Relaxed structures from a DFT study of O on C's site at the coherent twin boundary on (111) in SiC (F-43m)

They can include metastable forms and reference structures, such as a clean host or a free molecule. Learned potentials proposed many of the starting structures, and made any amorphous part.

A guest at one site (C167OSi168), relaxed in r2SCAN:
336
Lattice="9.2414 -5.3355 0 0 10.671 0 0 0 35.2273" pbc="T T T"
C 4.622 -2.668 1.877
C 7.701 -2.668 1.878
C 0.003 0.002 1.878
C 3.08 -0.036 1.855
C 6.158 0.002 1.878
C 1.509 2.686 1.855
C 4.654 2.687 1.855
C 7.701 2.668 1.877
C 0 5.337 1.877
C 3.08 5.332 1.878
C 6.161 5.336 1.877
C 1.54 8.004 1.878
Si 3.082 1.78 2.11
Si 6.161 -3.557 2.495
Si 9.239 -3.552 2.5
Si 4.618 -0.894 2.5
Si 7.706 -0.891 2.5
Si 6.163 1.783 2.499
Si 1.535 4.447 2.5
Si 4.625 4.447 2.499
Si 7.697 4.444 2.5
Si 0 7.114 2.495
Si 3.081 7.12 2.5
Si 1.543 9.778 2.5
C 6.161 -3.557 4.394
C 1.556 -0.864 4.395
C 4.605 -0.866 4.394
C 7.701 -0.889 4.392
C 0.029 1.781 4.395
C 6.132 1.782 4.394
C 1.552 4.422 4.394
C 4.609 4.42 4.394
C 7.701 4.447 4.392
C 0 7.114 4.394
C 3.08 7.115 4.392
O 3.078 1.778 4.671
Si 7.709 -4.45 5.024
Si 6.161 -1.769 5.024
Si 9.239 -1.777 5.017
Si 7.693 0.886 5.024
Si 6.163 3.558 5.017
Si 1.548 6.22 5.024
Si 4.613 6.22 5.024
Si 0.001 8.902 5.024
Si 3.08 8.89 5.017
Si 1.488 0.859 5.078
Si 4.675 0.857 5.076
Si 3.079 3.621 5.076
C 7.702 -4.445 6.91
C 3.08 -1.777 6.909
C 6.159 -1.778 6.911
C 1.542 0.891 6.928
C 4.618 0.891 6.927
C 7.7 0.891 6.91
C 0.001 3.557 6.909
C 3.08 3.555 6.927
C 6.16 3.557 6.909
C 1.539 6.224 6.911
C 4.621 6.224 6.91
C 0.001 8.893 6.91
Si 4.621 -2.669 7.544
Si 7.7 -2.668 7.544
Si 6.167 -0.003 7.548
Si 7.702 2.668 7.544
Si -0.001 5.337 7.544
Si 3.08 5.343 7.548
Si 6.161 5.337 7.544
Si 9.235 5.332 7.549
Si 1.539 8.003 7.544
Si 3.08 -0.004 7.558
Si 1.536 2.67 7.558
Si 4.624 2.67 7.558
C 4.62 -2.667 9.436
C 7.701 -2.667 9.436
C 3.08 -0.001 9.443
C 6.162 0 9.438
C 1.539 2.669 9.443
C 4.621 2.669 9.442
C 7.701 2.668 9.436
C 0 5.336 9.436
C 3.08 5.337 9.438
C 6.161 5.336 9.436
C 9.24 5.335 9.439
C 1.54 8.004 9.436
Si 7.7 -4.446 10.064
Si 6.161 -1.779 10.064
Si 9.239 -1.777 10.066
Si 1.539 0.889 10.067
Si 4.622 0.889 10.067
Si 7.702 0.89 10.064
Si 3.08 3.559 10.067
Si 6.163 3.559 10.066
Si 1.539 6.226 10.064
Si 4.621 6.226 10.064
Si 0 8.892 10.064
Si 3.08 8.89 10.066
C 7.701 -4.446 11.949
C 6.16 -1.778 11.949
C 7.701 0.89 11.949
C 1.54 6.225 11.949
C 4.621 6.225 11.949
C 0 8.893 11.949
C 3.08 -1.779 11.95
C 9.24 -1.778 11.95
C 1.54 0.889 11.951
C 4.621 0.889 11.951
C 3.08 3.558 11.951
C 6.161 3.558 11.95
Si 6.161 -3.557 12.579
Si 9.24 -3.556 12.579
Si 1.54 -0.889 12.579
Si 4.62 -0.889 12.579
Si 7.7 -0.889 12.579
Si 3.08 1.779 12.579
Si 6.161 1.779 12.579
Si 1.539 4.447 12.579
Si 4.621 4.447 12.579
Si 7.701 4.447 12.579
Si 0 7.114 12.579
Si 3.08 7.114 12.579
C 6.161 -3.557 14.464
C 1.54 -0.889 14.464
C 4.62 -0.889 14.464
C 7.7 -0.889 14.464
C -0.001 1.779 14.464
C 3.08 1.779 14.464
C 6.161 1.779 14.464
C 1.54 4.447 14.464
C 4.62 4.447 14.464
C 7.701 4.447 14.464
C 0 7.114 14.464
C 3.08 7.114 14.464
Si 4.62 -2.667 15.092
Si 7.701 -2.667 15.092
Si 0 0.001 15.093
Si 3.08 0 15.092
Si 6.16 0.001 15.093
Si 1.54 2.668 15.092
Si 4.62 2.668 15.092
Si 7.701 2.668 15.092
Si -0.001 5.336 15.092
Si 3.08 5.336 15.093
Si 6.161 5.336 15.092
Si 1.54 8.004 15.092
C 4.62 -2.667 16.977
C 7.701 -2.667 16.977
C 0 0.001 16.977
C 3.08 0.001 16.977
C 6.16 0.001 16.977
C 1.54 2.668 16.977
C 4.62 2.668 16.977
C 7.701 2.668 16.977
C 0 5.336 16.977
C 3.08 5.336 16.977
C 6.161 5.336 16.977
C 1.54 8.004 16.977
Si 7.701 -4.446 17.606
Si 3.08 -1.778 17.606
Si 6.16 -1.778 17.606
Si 1.54 0.89 17.606
Si 4.62 0.89 17.606
Si 7.701 0.89 17.606
Si 0 3.558 17.606
Si 3.08 3.558 17.606
Si 6.161 3.558 17.606
Si 1.54 6.225 17.606
Si 4.62 6.225 17.606
Si 0 8.893 17.606
C 7.701 -4.446 19.491
C 3.08 -1.778 19.491
C 6.161 -1.778 19.491
C 1.54 0.89 19.491
C 4.62 0.89 19.491
C 7.701 0.89 19.491
C 0 3.558 19.491
C 3.08 3.558 19.491
C 6.161 3.558 19.491
C 1.54 6.225 19.491
C 4.62 6.225 19.491
C 0 8.893 19.491
Si 6.161 -3.556 20.12
Si 1.54 -0.889 20.12
Si 4.62 -0.889 20.12
Si 7.701 -0.889 20.12
Si 0 1.779 20.12
Si 3.08 1.779 20.12
Si 6.161 1.779 20.12
Si 1.54 4.447 20.12
Si 4.62 4.447 20.12
Si 7.701 4.447 20.12
Si 0 7.115 20.12
Si 3.08 7.115 20.12
C 6.161 -3.556 22.005
C 1.54 -0.889 22.005
C 4.62 -0.889 22.005
C 7.701 -0.889 22.005
C 0 1.779 22.005
C 3.08 1.779 22.005
C 6.161 1.779 22.005
C 1.54 4.447 22.005
C 4.62 4.447 22.005
C 7.701 4.447 22.005
C 0 7.115 22.005
C 3.08 7.115 22.005
Si 4.62 -2.667 22.633
Si 7.701 -2.667 22.633
Si 0 0.001 22.633
Si 3.08 0.001 22.633
Si 6.161 0.001 22.633
Si 1.54 2.668 22.633
Si 4.62 2.668 22.633
Si 7.701 2.668 22.633
Si 0 5.336 22.633
Si 3.08 5.336 22.633
Si 6.161 5.336 22.633
Si 1.54 8.004 22.633
C 4.62 -2.667 24.517
C 7.701 -2.667 24.517
C 0 0.001 24.517
C 3.08 0 24.517
C 6.161 0.001 24.517
C 1.54 2.668 24.517
C 4.621 2.668 24.517
C 7.701 2.668 24.517
C 0 5.336 24.517
C 3.08 5.336 24.517
C 6.161 5.336 24.517
C 1.54 8.004 24.517
Si 7.701 -4.446 25.151
Si 3.08 -1.778 25.151
Si 6.161 -1.778 25.151
Si 1.54 0.89 25.15
Si 4.62 0.89 25.15
Si 7.701 0.89 25.151
Si 0 3.558 25.151
Si 3.08 3.557 25.15
Si 6.161 3.558 25.151
Si 1.54 6.225 25.151
Si 4.62 6.225 25.151
Si 0 8.893 25.151
C 7.701 -4.446 27.041
C 3.08 -1.778 27.041
C 6.16 -1.778 27.041
C 1.54 0.89 27.041
C 4.62 0.89 27.041
C 7.701 0.89 27.041
C 0 3.558 27.041
C 3.08 3.557 27.041
C 6.161 3.558 27.041
C 1.54 6.225 27.041
C 4.621 6.225 27.041
C 0 8.893 27.041
Si 4.621 -2.668 27.668
Si 7.7 -2.667 27.668
Si 0 0.001 27.667
Si 3.08 0.001 27.668
Si 6.16 0.001 27.667
Si 1.54 2.668 27.668
Si 4.62 2.668 27.668
Si 7.701 2.668 27.668
Si 0 5.336 27.668
Si 3.08 5.336 27.667
Si 6.161 5.336 27.668
Si 1.54 8.003 27.668
C 4.621 -2.668 29.553
C 7.7 -2.667 29.553
C 0.001 0.001 29.552
C 3.08 0 29.552
C 6.16 0.001 29.552
C 1.54 2.668 29.552
C 4.621 2.668 29.552
C 7.702 2.669 29.553
C -0.001 5.337 29.553
C 3.08 5.335 29.552
C 6.162 5.337 29.553
C 1.54 8.003 29.553
Si 6.161 -3.557 30.183
Si 1.541 -0.89 30.18
Si 4.62 -0.89 30.18
Si 7.7 -0.888 30.181
Si -0.001 1.78 30.18
Si 3.08 1.779 30.181
Si 6.161 1.78 30.18
Si 1.539 4.447 30.18
Si 4.622 4.447 30.18
Si 7.702 4.447 30.181
Si 0 7.114 30.183
Si 3.08 7.113 30.181
C 6.161 -3.557 32.07
C 9.24 -3.555 32.066
C 4.62 -0.891 32.066
C 7.698 -0.887 32.066
C 3.081 1.779 32.068
C 6.162 1.78 32.065
C 1.538 4.447 32.066
C 4.623 4.447 32.065
C 7.704 4.448 32.066
C 0 7.114 32.07
C 3.08 7.111 32.066
C 1.541 9.78 32.066
Si 7.703 -4.446 32.697
Si 6.16 -1.776 32.697
Si 9.238 -1.776 32.69
Si 1.536 0.887 32.689
Si 4.625 0.887 32.689
Si 7.699 0.889 32.697
Si 3.08 3.562 32.689
Si 6.165 3.56 32.689
Si 1.541 6.224 32.697
Si 4.62 6.224 32.697
Si 0.001 8.894 32.697
Si 3.08 8.889 32.69
C 7.701 -4.446 34.587
C 6.161 -1.779 34.587
C 9.237 -1.775 34.576
C 1.533 0.885 34.574
C 4.628 0.885 34.574
C 7.702 0.89 34.587
C 3.08 3.566 34.574
C 6.165 3.56 34.575
C 1.54 6.226 34.587
C 4.621 6.226 34.587
C 0 8.892 34.587
C 3.081 8.887 34.576
Si 4.623 -2.667 35.21
Si 7.7 -2.669 35.21
Si 3.08 0.005 35.189
Si 6.163 -0.001 35.206
Si 1.544 2.666 35.189
Si 4.617 2.666 35.188
Si 7.702 2.667 35.21
Si 0.001 5.338 35.21
Si 3.08 5.338 35.206
Si 6.16 5.337 35.21
Si 9.239 5.335 35.207
Si 1.539 8.004 35.21

A guest at one site (C167OSi168), relaxed in r2SCAN:
336
Lattice="9.2414 -5.3355 0 0 10.671 0 0 0 35.2273" pbc="T T T"
Si 3.087 0.017 -0.003
Si 1.558 2.666 -0.003
C 4.625 -2.66 1.881
C 7.707 -2.664 1.878
C 0.008 0.005 1.884
C 3.088 0.021 1.906
C 6.168 0.004 1.881
C 1.562 2.665 1.906
C 4.643 2.681 1.875
C 7.713 2.672 1.876
C 0.008 5.337 1.881
C 3.087 5.34 1.881
C 6.17 5.345 1.876
C 1.546 8.008 1.878
Si 3.116 1.8 2.428
Si 6.166 -3.551 2.506
Si 1.547 -0.892 2.507
Si 4.625 -0.888 2.506
Si 7.712 -0.891 2.508
Si 0.001 1.787 2.507
Si 6.181 1.785 2.5
Si 1.543 4.45 2.506
Si 7.703 4.448 2.505
Si 4.636 4.461 2.5
Si 0.007 7.116 2.506
Si 3.084 7.125 2.508
O 3.309 1.911 4.3
C 6.146 -3.549 4.396
C 9.201 -3.539 4.38
C 4.604 -0.864 4.392
C 7.697 -0.891 4.394
C 6.171 1.785 4.388
C 1.554 4.42 4.392
C 7.692 4.442 4.387
C 4.631 4.453 4.388
C -0.001 7.098 4.396
C 3.077 7.112 4.394
C 1.535 9.739 4.38
Si 6.156 -1.77 5.026
Si 9.236 -1.779 5.013
Si 4.696 0.875 5.027
Si 7.705 0.879 5.023
Si 3.105 3.63 5.026
Si 6.166 3.561 5.016
Si 9.225 3.555 5.032
Si 1.544 6.218 5.026
Si 4.613 6.234 5.023
Si 7.691 6.212 5.032
Si 3.077 8.889 5.013
Si 1.197 0.692 5.159
C 6.149 -1.781 6.908
C 9.234 -1.786 6.903
C 4.595 0.898 6.882
C 7.691 0.883 6.907
C 3.075 3.531 6.882
C 9.23 3.539 6.917
C 6.153 3.553 6.906
C 1.531 6.216 6.908
C 4.61 6.22 6.907
C 7.68 6.225 6.917
C 3.07 8.891 6.903
C 1.529 0.883 6.954
Si 7.688 -2.672 7.543
Si 3.07 -0.004 7.542
Si 6.15 -0.005 7.527
Si 9.231 -0.005 7.54
Si 1.531 2.662 7.542
Si 4.614 2.665 7.54
Si 7.693 2.658 7.545
Si 3.07 5.33 7.527
Si 6.148 5.334 7.545
Si 9.213 5.32 7.541
Si 1.529 7.995 7.543
Si 4.61 7.998 7.54
C 7.691 -2.672 9.435
C 3.071 -0.006 9.431
C 6.145 -0.003 9.423
C 9.229 -0.006 9.432
C 1.529 2.664 9.431
C 4.609 2.661 9.429
C 7.688 2.661 9.436
C 3.069 5.324 9.423
C 6.147 5.328 9.436
C 9.221 5.325 9.44
C 1.531 7.997 9.435
C 4.609 7.997 9.432
Si 6.149 -1.783 10.056
Si 9.23 -1.783 10.06
Si 1.525 0.881 10.056
Si 4.608 0.884 10.059
Si 7.688 0.883 10.057
Si 9.229 3.55 10.062
Si 3.069 3.55 10.059
Si 6.15 3.551 10.061
Si 1.529 6.218 10.056
Si 4.608 6.217 10.057
Si 7.688 6.218 10.062
Si 3.07 8.886 10.06
C 6.151 -1.782 11.944
C 9.232 -1.784 11.947
C 1.53 0.884 11.944
C 4.611 0.885 11.945
C 7.69 0.883 11.944
C 3.071 3.552 11.945
C 6.15 3.552 11.947
C 9.231 3.55 11.949
C 1.531 6.219 11.944
C 4.609 6.22 11.944
C 7.69 6.221 11.949
C 3.071 8.888 11.947
Si 9.231 -3.562 12.575
Si 4.611 -0.894 12.574
Si 7.691 -0.895 12.574
Si 3.07 1.773 12.573
Si 6.151 1.773 12.574
Si 9.232 1.772 12.574
Si 1.531 4.441 12.574
Si 4.611 4.442 12.574
Si 7.691 4.441 12.575
Si 3.07 7.109 12.574
Si 6.15 7.11 12.574
Si 1.53 9.777 12.575
C 9.233 -3.561 14.462
C 4.613 -0.893 14.461
C 7.693 -0.894 14.461
C 3.072 1.775 14.461
C 6.153 1.774 14.461
C 9.233 1.773 14.461
C 1.533 4.442 14.461
C 4.612 4.442 14.461
C 7.693 4.442 14.462
C 3.072 7.11 14.461
C 6.152 7.111 14.461
C 1.532 9.778 14.462
Si 7.693 -2.672 15.09
Si 3.073 -0.004 15.09
Si 6.153 -0.004 15.09
Si 9.234 -0.004 15.09
Si 1.533 2.664 15.09
Si 4.613 2.664 15.09
Si 7.694 2.664 15.09
Si 3.073 5.332 15.09
Si 6.153 5.332 15.09
Si 9.234 5.332 15.09
Si 1.532 7.999 15.09
Si 4.612 8 15.09
C 7.695 -2.671 16.977
C 3.074 -0.003 16.977
C 6.155 -0.003 16.977
C 9.235 -0.003 16.977
C 1.534 2.665 16.977
C 4.615 2.665 16.977
C 7.695 2.665 16.977
C 3.074 5.333 16.977
C 6.155 5.333 16.977
C 9.235 5.333 16.977
C 1.534 8 16.977
C 4.614 8.001 16.977
Si 6.155 -1.781 17.605
Si 9.236 -1.781 17.605
Si 1.535 0.887 17.605
Si 4.615 0.887 17.605
Si 7.696 0.886 17.606
Si 3.075 3.554 17.605
Si 6.155 3.554 17.605
Si 9.236 3.554 17.605
Si 1.534 6.222 17.605
Si 4.615 6.222 17.606
Si 7.695 6.222 17.605
Si 3.075 8.89 17.605
C 6.157 -1.78 19.493
C 9.237 -1.78 19.493
C 1.536 0.888 19.493
C 4.617 0.888 19.493
C 7.697 0.888 19.493
C 3.077 3.555 19.493
C 6.157 3.555 19.493
C 9.237 3.555 19.493
C 1.536 6.223 19.493
C 4.617 6.223 19.493
C 7.697 6.223 19.493
C 3.076 8.891 19.493
Si 9.238 -3.559 20.121
Si 4.617 -0.891 20.121
Si 7.698 -0.891 20.121
Si 3.077 1.777 20.121
Si 6.157 1.777 20.121
Si 9.238 1.777 20.121
Si 1.537 4.445 20.121
Si 4.617 4.445 20.121
Si 7.697 4.445 20.121
Si 3.077 7.113 20.121
Si 6.157 7.113 20.121
Si 1.537 9.78 20.121
C 9.24 -3.557 22.008
C 4.619 -0.89 22.008
C 7.699 -0.89 22.008
C 3.079 1.778 22.008
C 6.159 1.778 22.008
C 9.24 1.778 22.008
C 1.538 4.446 22.008
C 4.619 4.446 22.008
C 7.699 4.446 22.008
C 3.079 7.114 22.008
C 6.159 7.114 22.008
C 1.538 9.781 22.008
Si 7.7 -2.668 22.636
Si 3.079 0 22.636
Si 6.159 0 22.636
Si 9.24 0 22.636
Si 1.539 2.667 22.636
Si 4.619 2.667 22.636
Si 7.7 2.667 22.636
Si 3.079 5.335 22.636
Si 6.159 5.335 22.636
Si 9.24 5.335 22.636
Si 1.539 8.003 22.636
Si 4.619 8.003 22.636
C 4.621 -2.667 24.523
C 7.701 -2.667 24.523
C 0 0.001 24.523
C 3.081 0.001 24.523
C 6.161 0.001 24.523
C 1.54 2.669 24.523
C 4.621 2.668 24.523
C 7.701 2.668 24.523
C 0 5.336 24.523
C 3.081 5.336 24.523
C 6.161 5.336 24.523
C 1.54 8.004 24.523
Si 7.702 -4.445 25.156
Si 3.081 -1.778 25.156
Si 6.161 -1.778 25.156
Si 1.541 0.89 25.156
Si 4.621 0.89 25.156
Si 7.702 0.89 25.156
Si 0.001 3.558 25.156
Si 3.081 3.558 25.156
Si 6.161 3.558 25.156
Si 1.541 6.226 25.156
Si 4.621 6.226 25.156
Si 0.001 8.893 25.156
C 7.704 -4.444 27.048
C 3.083 -1.777 27.049
C 6.163 -1.777 27.049
C 1.543 0.891 27.048
C 4.623 0.891 27.049
C 7.704 0.891 27.048
C 0.002 3.559 27.049
C 3.083 3.559 27.049
C 6.163 3.559 27.048
C 1.543 6.227 27.049
C 4.623 6.227 27.048
C 0.002 8.895 27.048
Si 4.623 -2.666 27.675
Si 7.704 -2.666 27.675
Si 0.003 0.002 27.675
Si 3.083 0.002 27.675
Si 6.164 0.002 27.676
Si 1.543 2.67 27.675
Si 4.623 2.67 27.675
Si 7.704 2.67 27.675
Si 0.003 5.338 27.675
Si 3.083 5.338 27.676
Si 6.164 5.338 27.675
Si 1.543 8.005 27.675
C 4.625 -2.665 29.562
C 7.706 -2.665 29.562
C 0.005 0.003 29.562
C 3.085 0.003 29.562
C 6.166 0.003 29.563
C 1.545 2.671 29.562
C 4.625 2.671 29.562
C 7.706 2.671 29.561
C 0.004 5.339 29.562
C 3.085 5.339 29.563
C 6.165 5.339 29.561
C 1.544 8.007 29.562
Si 6.166 -3.554 30.19
Si 1.545 -0.886 30.191
Si 4.625 -0.886 30.191
Si 7.707 -0.887 30.191
Si 0.005 1.782 30.19
Si 3.085 1.782 30.191
Si 6.166 1.782 30.19
Si 1.545 4.449 30.191
Si 4.625 4.45 30.19
Si 7.706 4.45 30.189
Si 0.005 7.117 30.19
Si 3.085 7.119 30.191
C 6.167 -3.553 32.078
C 1.547 -0.884 32.078
C 4.627 -0.885 32.078
C 7.709 -0.887 32.079
C 0.007 1.783 32.078
C 3.087 1.783 32.079
C 6.167 1.782 32.078
C 1.546 4.45 32.078
C 4.627 4.451 32.078
C 7.708 4.451 32.075
C 0.006 7.118 32.078
C 3.086 7.12 32.079
Si 7.709 -4.443 32.705
Si 3.087 -1.772 32.708
Si 6.168 -1.774 32.706
Si 1.546 0.893 32.706
Si 4.628 0.893 32.705
Si 7.708 0.892 32.705
Si 0.009 3.56 32.708
Si 3.087 3.563 32.705
Si 6.169 3.562 32.702
Si 1.547 6.229 32.706
Si 4.626 6.23 32.705
Si 0.007 8.898 32.705
C 7.71 -4.442 34.591
C 3.088 -1.768 34.601
C 6.169 -1.774 34.592
C 1.547 0.894 34.596
C 4.63 0.894 34.594
C 7.71 0.892 34.593
C 0.012 3.558 34.601
C 3.089 3.563 34.594
C 6.172 3.564 34.59
C 1.548 6.23 34.592
C 4.627 6.231 34.593
C 0.008 8.898 34.591
Si 4.63 -2.662 35.221
Si 7.707 -2.665 35.22
Si 0.006 0.004 35.22
Si 6.17 0.003 35.218
Si 4.632 2.675 35.209
Si 7.713 2.671 35.217
Si 0.009 5.341 35.221
Si 3.088 5.343 35.218
Si 6.169 5.345 35.217
Si 1.544 8.008 35.22
